Relaxed crystal structures

ScHf2N (Immm), relaxed in r2SCAN:
{"group": "Immm", "cell": {"a": 3.256, "b": 4.438, "c": 9.712}, "sites": [["Sc", "2a", 0, 0, 0], ["Hf", "4i", 0, 0, 0.3446], ["N", "2d", 0.5, 0, 0.5]]}

ScHf2N (P63/mmc), relaxed in r2SCAN:
{"group": "P6_3/mmc", "cell": {"a": 3.197, "c": 31.148}, "sites": [["Sc", "2a", 0, 0, 0], ["Sc", "2c", "1/3", "2/3", 0.25], ["Hf", "4f", "1/3", "2/3", 0.0837], ["Hf", "4e", 0, 0, 0.1648], ["N", "4f", "2/3", "1/3", 0.0422]]}

ScHf2N (P3m1), relaxed in r2SCAN:
{"group": "P3m1", "cell": {"a": 3.189, "c": 153.292}, "sites": [["Hf", "1a", 0, 0, 0], ["Sc", "1b", "1/3", "2/3", 0.0172], ["Sc", "1c", "2/3", "1/3", 0.034], ["Sc", "1a", 0, 0, 0.0509], ["Sc", "1b", "1/3", "2/3", 0.0678], ["Sc", "1c", "2/3", "1/3", 0.0847], ["Sc", "1a", 0, 0, 0.1016], ["Sc", "1b", "1/3", "2/3", 0.1185], ["Sc", "1c", "2/3", "1/3", 0.1355], ["Sc", "1a", 0, 0, 0.1524], ["Sc", "1b", "1/3", "2/3", 0.1693], ["Sc", "1c", "2/3", "1/3", 0.1862], ["Sc", "1a", 0, 0, 0.2031], ["Sc", "1b", "1/3", "2/3", 0.22], ["Sc", "1c", "2/3", "1/3", 0.2369], ["Sc", "1a", 0, 0, 0.2538], ["Sc", "1b", "1/3", "2/3", 0.2707], ["Sc", "1c", "2/3", "1/3", 0.2876], ["Sc", "1a", 0, 0, 0.3045], ["Sc", "1b", "1/3", "2/3", 0.3213], ["Sc", "1c", "2/3", "1/3", 0.338], ["N", "1c", "2/3", "1/3", 0.0083], ["N", "1a", 0, 0, 0.0254], ["N", "1b", "1/3", "2/3", 0.0423], ["N", "1c", "2/3", "1/3", 0.0593], ["N", "1a", 0, 0, 0.0762], ["N", "1b", "1/3", "2/3", 0.0931], ["N", "1c", "2/3", "1/3", 0.11], ["N", "1a", 0, 0, 0.127], ["N", "1b", "1/3", "2/3", 0.1439], ["N", "1c", "2/3", "1/3", 0.1608], ["N", "1a", 0, 0, 0.1778], ["N", "1b", "1/3", "2/3", 0.1947], ["N", "1c", "2/3", "1/3", 0.2116], ["N", "1a", 0, 0, 0.2285], ["N", "1b", "1/3", "2/3", 0.2455], ["N", "1c", "2/3", "1/3", 0.2624], ["N", "1a", 0, 0, 0.2793], ["N", "1b", "1/3", "2/3", 0.2963], ["N", "1c", "2/3", "1/3", 0.3133], ["N", "1a", 0, 0, 0.3304], ["Hf", "1b", "1/3", "2/3", 0.3564], ["Hf", "1c", "2/3", "1/3", 0.3724], ["Hf", "1b", "1/3", "2/3", 0.3891], ["Hf", "1c", "2/3", "1/3", 0.4055], ["Hf", "1b", "1/3", "2/3", 0.4221], ["Hf", "1c", "2/3", "1/3", 0.4385], ["Hf", "1b", "1/3", "2/3", 0.455], ["Hf", "1c", "2/3", "1/3", 0.4715], ["Hf", "1b", "1/3", "2/3", 0.488], ["Hf", "1c", "2/3", "1/3", 0.5045], ["Hf", "1b", "1/3", "2/3", 0.521], ["Hf", "1c", "2/3", "1/3", 0.5375], ["Hf", "1b", "1/3", "2/3", 0.554], ["Hf", "1c", "2/3", "1/3", 0.5705], ["Hf", "1b", "1/3", "2/3", 0.587], ["Hf", "1c", "2/3", "1/3", 0.6036], ["Hf", "1b", "1/3", "2/3", 0.62], ["Hf", "1c", "2/3", "1/3", 0.6366], ["Hf", "1b", "1/3", "2/3", 0.6531], ["Hf", "1a", 0, 0, 0.6697], ["Hf", "1b", "1/3", "2/3", 0.6863], ["Hf", "1a", 0, 0, 0.7027], ["Hf", "1b", "1/3", "2/3", 0.7193], ["Hf", "1a", 0, 0, 0.7357], ["Hf", "1b", "1/3", "2/3", 0.7522], ["Hf", "1a", 0, 0, 0.7687], ["Hf", "1b", "1/3", "2/3", 0.7852], ["Hf", "1a", 0, 0, 0.8017], ["Hf", "1b", "1/3", "2/3", 0.8182], ["Hf", "1a", 0, 0, 0.8347], ["Hf", "1b", "1/3", "2/3", 0.8512], ["Hf", "1a", 0, 0, 0.8677], ["Hf", "1b", "1/3", "2/3", 0.8842], ["Hf", "1a", 0, 0, 0.9007], ["Hf", "1b", "1/3", "2/3", 0.9172], ["Hf", "1a", 0, 0, 0.9337], ["Hf", "1b", "1/3", "2/3", 0.9502], ["Hf", "1a", 0, 0, 0.9667], ["Hf", "1b", "1/3", "2/3", 0.9833]]}

ScHf2N (C2/m), relaxed in r2SCAN:
{"group": "C2/m", "cell": {"a": 5.536, "b": 9.583, "c": 46.078, "beta": 90.03}, "sites": [["N", "4g", 0, 0.3331, 0], ["N", "4i", 0.3319, 0, 0.0565], ["N", "8j", 0.3326, 0.3335, 0.0565], ["N", "8j", 0.6652, 0.3332, 0.1127], ["N", "4i", -0.0015, 0, 0.1693], ["N", "8j", -0.0013, 0.3334, 0.1693], ["Sc", "4i", 0.6512, 0, 0.0296], ["Sc", "8j", 0.674, 0.326, 0.0286], ["Sc", "4i", 0.0142, 0, 0.0836], ["Sc", "8j", 0.9906, 0.3253, 0.0845], ["Sc", "4i", 0.3174, 0, 0.1423], ["Sc", "8j", 0.3391, 0.3264, 0.1424], ["Hf", "4i", 0.6655, 0, 0.1975], ["Hf", "8j", 0.6656, 0.3333, 0.1985], ["Hf", "4i", 0.3343, 0, 0.2533], ["Hf", "8j", 0.3315, 0.3343, 0.2533], ["Hf", "4i", 0.6658, 0, 0.3084], ["Hf", "8j", 0.6657, 0.3334, 0.3082], ["Hf", "4i", 0.3322, 0, 0.3632], ["Hf", "8j", 0.333, 0.3331, 0.3632], ["Hf", "4i", 0.6663, 0, 0.4178], ["Hf", "8j", 0.6661, 0.3333, 0.4178], ["Hf", "4i", 0.3334, 0, 0.4726], ["Hf", "8j", 0.3332, 0.3334, 0.4726]]}

Sc6HfN6 (R-3), relaxed in r2SCAN:
{"group": "R-3", "cell": {"a": 8.444, "c": 7.813}, "sites": [["Hf", "3a", 0, 0, 0], ["Sc", "18f", 0.1325, 0.4213, -0.006], ["N", "18f", 0.1443, 0.43, 0.5013]]}

ScHf2N (P2/m), relaxed in r2SCAN:
{"group": "P2/m", "cell": {"a": 5.532, "b": 3.194, "c": 76.703, "beta": 91.49}, "sites": [["N", "1a", 0, 0, 0], ["N", "1e", 0.5, 0.5, 0], ["N", "2m", 0.6825, 0, 0.034], ["N", "2n", 0.1752, 0.5, 0.0342], ["N", "2m", 0.3525, 0, 0.0675], ["N", "2n", 0.8599, 0.5, 0.0673], ["N", "2m", 0.0336, 0, 0.1018], ["N", "2n", 0.537, 0.5, 0.1018], ["N", "2n", 0.2081, 0.5, 0.1353], ["N", "2m", 0.3813, 0, 0.1693], ["N", "2n", 0.8814, 0.5, 0.1693], ["Sc", "2m", 0.3407, 0, 0.0168], ["Sc", "2n", 0.8378, 0.5, 0.0166], ["Hf", "2m", 0.017, 0, 0.0507], ["Sc", "2n", 0.5181, 0.5, 0.0507], ["Sc", "2m", 0.6922, 0, 0.0846], ["Sc", "2n", 0.1997, 0.5, 0.0844], ["Sc", "2m", 0.363, 0, 0.1182], ["Sc", "2n", 0.8824, 0.5, 0.1171], ["Sc", "2m", 0.0528, 0, 0.153], ["Sc", "2n", 0.5339, 0.5, 0.1538], ["Hf", "2m", 0.7231, 0, 0.1865], ["Hf", "2n", 0.2191, 0.5, 0.1869], ["Hf", "2m", 0.0668, 0, 0.2199], ["Hf", "2n", 0.5662, 0.5, 0.2198], ["Hf", "2m", 0.7447, 0, 0.2528], ["Hf", "2n", 0.2447, 0.5, 0.2529], ["Hf", "2m", 0.0897, 0, 0.2861], ["Hf", "2n", 0.5898, 0.5, 0.2858], ["Hf", "2m", 0.7657, 0, 0.3185], ["Hf", "2n", 0.2711, 0.5, 0.3185], ["Sc", "2m", 0.1108, 0, 0.3517], ["Hf", "2n", 0.6136, 0.5, 0.3517], ["Hf", "2m", 0.7896, 0, 0.3848], ["Hf", "2n", 0.2949, 0.5, 0.3849], ["Hf", "2m", 0.1368, 0, 0.4174], ["Hf", "2n", 0.637, 0.5, 0.4176], ["Hf", "2m", 0.8159, 0, 0.4506], ["Hf", "2n", 0.3152, 0.5, 0.4505], ["Hf", "2m", 0.1607, 0, 0.4835], ["Hf", "2n", 0.6607, 0.5, 0.4835]]}

ScHf2N (P21/m), relaxed in r2SCAN:
{"group": "P2_1/m", "cell": {"a": 5.596, "b": 3.213, "c": 7.982, "beta": 103.95}, "sites": [["Sc", "2e", 0.2685, 0.25, -0.0043], ["N", "2e", 0.6445, 0.25, 0.1691], ["Hf", "2e", 0.4657, 0.25, 0.6631], ["Hf", "2e", 0.0288, 0.25, 0.3439]]}

ScHf2N (P2/m), relaxed in r2SCAN:
{"group": "P2/m", "cell": {"a": 5.538, "b": 3.207, "c": 15.502, "beta": 96.16}, "sites": [["N", "1a", 0, 0, 0], ["N", "1e", 0.5, 0.5, 0], ["N", "2n", 0.8913, 0.5, 0.1704], ["Sc", "2m", 0.7014, 0, 0.0827], ["Sc", "2n", 0.1857, 0.5, 0.0802], ["Hf", "2m", 0.0859, 0, 0.2503], ["Hf", "2n", 0.5985, 0.5, 0.259], ["Hf", "2m", 0.8105, 0, 0.4181], ["Hf", "2n", 0.3036, 0.5, 0.4154]]}

ScHf2N (P2/m), relaxed in r2SCAN:
{"group": "P2/m", "cell": {"a": 5.531, "b": 3.192, "c": 76.739, "beta": 91.38}, "sites": [["Hf", "1a", 0, 0, 0], ["Sc", "1e", 0.5, 0.5, 0], ["Sc", "2m", 0.6765, 0, 0.0339], ["Sc", "2n", 0.1789, 0.5, 0.0341], ["Sc", "2m", 0.3569, 0, 0.0674], ["Sc", "2n", 0.8538, 0.5, 0.0673], ["Hf", "2m", 0.0326, 0, 0.1016], ["Sc", "2n", 0.533, 0.5, 0.1015], ["Sc", "2m", 0.7091, 0, 0.1355], ["Sc", "2n", 0.2115, 0.5, 0.1354], ["Hf", "2m", 0.3832, 0, 0.1688], ["Sc", "2n", 0.8912, 0.5, 0.1685], ["N", "2m", 0.3346, 0, 0.0167], ["N", "2n", 0.8417, 0.5, 0.0165], ["N", "2m", 0.0165, 0, 0.0507], ["N", "2n", 0.5161, 0.5, 0.0508], ["N", "2m", 0.6982, 0, 0.0847], ["N", "2n", 0.1906, 0.5, 0.0849], ["N", "2m", 0.3675, 0, 0.118], ["N", "2n", 0.8745, 0.5, 0.1178], ["N", "2m", 0.0526, 0, 0.1522], ["N", "2n", 0.5466, 0.5, 0.1524], ["Hf", "2m", 0.7329, 0, 0.2034], ["Hf", "2n", 0.2355, 0.5, 0.203], ["Hf", "2m", 0.4118, 0, 0.2358], ["Hf", "2n", 0.911, 0.5, 0.2356], ["Hf", "2m", 0.7562, 0, 0.2691], ["Hf", "2n", 0.2555, 0.5, 0.2688], ["Hf", "2m", 0.4313, 0, 0.3016], ["Hf", "2n", 0.9365, 0.5, 0.3015], ["Sc", "2m", 0.7753, 0, 0.3348], ["Hf", "2n", 0.2782, 0.5, 0.3348], ["Hf", "2m", 0.4532, 0, 0.3679], ["Hf", "2n", 0.9585, 0.5, 0.3679], ["Hf", "2m", 0.7993, 0, 0.4005], ["Hf", "2n", 0.2998, 0.5, 0.4008], ["Hf", "2m", 0.4778, 0, 0.4338], ["Hf", "2n", 0.9768, 0.5, 0.4336], ["Hf", "2m", 0.8229, 0, 0.4664], ["Hf", "2n", 0.32, 0.5, 0.4663], ["Sc", "1g", 0.5, 0, 0.5], ["Hf", "1f", 0, 0.5, 0.5]]}

Hf3N (P21/m), relaxed in r2SCAN:
{"group": "P2_1/m", "cell": {"a": 5.602, "b": 3.207, "c": 7.923, "beta": 103.14}, "sites": [["Hf", "2e", 0.2624, 0.25, 0.0004], ["N", "2e", 0.6454, 0.25, 0.1682], ["Hf", "2e", 0.4593, 0.25, 0.6646], ["Hf", "2e", 0.0294, 0.25, 0.3391]]}

Hf3N (P2/m), relaxed in r2SCAN:
{"group": "P2/m", "cell": {"a": 5.542, "b": 3.199, "c": 76.771, "beta": 91.5}, "sites": [["N", "1a", 0, 0, 0], ["N", "1e", 0.5, 0.5, 0], ["N", "2m", 0.6787, 0, 0.034], ["N", "2n", 0.1795, 0.5, 0.034], ["N", "2m", 0.3574, 0, 0.0681], ["N", "2n", 0.8582, 0.5, 0.0682], ["N", "2m", 0.0401, 0, 0.1019], ["N", "2n", 0.5326, 0.5, 0.1017], ["N", "2n", 0.2103, 0.5, 0.1362], ["N", "2m", 0.3835, 0, 0.17], ["N", "2n", 0.8877, 0.5, 0.1701], ["Hf", "2m", 0.3398, 0, 0.0172], ["Hf", "2n", 0.8392, 0.5, 0.0171], ["Hf", "2m", 0.0178, 0, 0.0508], ["Hf", "2n", 0.5198, 0.5, 0.0508], ["Hf", "2m", 0.6963, 0, 0.0854], ["Hf", "2n", 0.1986, 0.5, 0.0853], ["Hf", "2m", 0.3725, 0, 0.1193], ["Hf", "2n", 0.8762, 0.5, 0.1188], ["Hf", "2m", 0.052, 0, 0.1532], ["Hf", "2n", 0.5432, 0.5, 0.1536], ["Hf", "2m", 0.7245, 0, 0.1869], ["Hf", "2n", 0.2247, 0.5, 0.1871], ["Hf", "2m", 0.0632, 0, 0.2205], ["Hf", "2n", 0.563, 0.5, 0.2205], ["Hf", "2m", 0.7428, 0, 0.2533], ["Hf", "2n", 0.2427, 0.5, 0.2534], ["Hf", "2m", 0.0885, 0, 0.2863], ["Hf", "2n", 0.5884, 0.5, 0.2863], ["Hf", "2m", 0.7672, 0, 0.3192], ["Hf", "2n", 0.2671, 0.5, 0.3192], ["Hf", "2m", 0.1125, 0, 0.352], ["Hf", "2n", 0.6126, 0.5, 0.352], ["Hf", "2m", 0.7913, 0, 0.3849], ["Hf", "2n", 0.2913, 0.5, 0.3849], ["Hf", "2m", 0.1366, 0, 0.4178], ["Hf", "2n", 0.6366, 0.5, 0.4178], ["Hf", "2m", 0.8153, 0, 0.4507], ["Hf", "2n", 0.3153, 0.5, 0.4507], ["Hf", "2m", 0.1606, 0, 0.4835], ["Hf", "2n", 0.6606, 0.5, 0.4835]]}

ScHf2N (C2/m), relaxed in r2SCAN:
{"group": "C2/m", "cell": {"a": 61.405, "b": 3.198, "c": 5.533, "beta": 91.43}, "sites": [["Sc", "4i", 0.1873, 0, 0.2212], ["Sc", "4i", 0.2291, 0, 0.575], ["Sc", "4i", 0.2705, 0, 0.9203], ["Sc", "4i", 0.3117, 0, 0.2603], ["Hf", "4i", 0.0205, 0, 0.1722], ["Hf", "4i", 0.0617, 0, 0.8492], ["Hf", "4i", 0.103, 0, 0.1929], ["Hf", "4i", 0.1447, 0, 0.8786], ["Hf", "4i", 0.3573, 0, 0.6309], ["Hf", "4i", 0.3967, 0, 0.3016], ["Hf", "4i", 0.4387, 0, 0.6495], ["Hf", "4i", 0.4793, 0, 0.3276], ["N", "4i", 0.2074, 0, 0.9035], ["N", "4i", 0.2499, 0, 0.2495], ["N", "4i", 0.293, 0, 0.5933], ["N", "4i", 0.3349, 0, 0.9454]]}
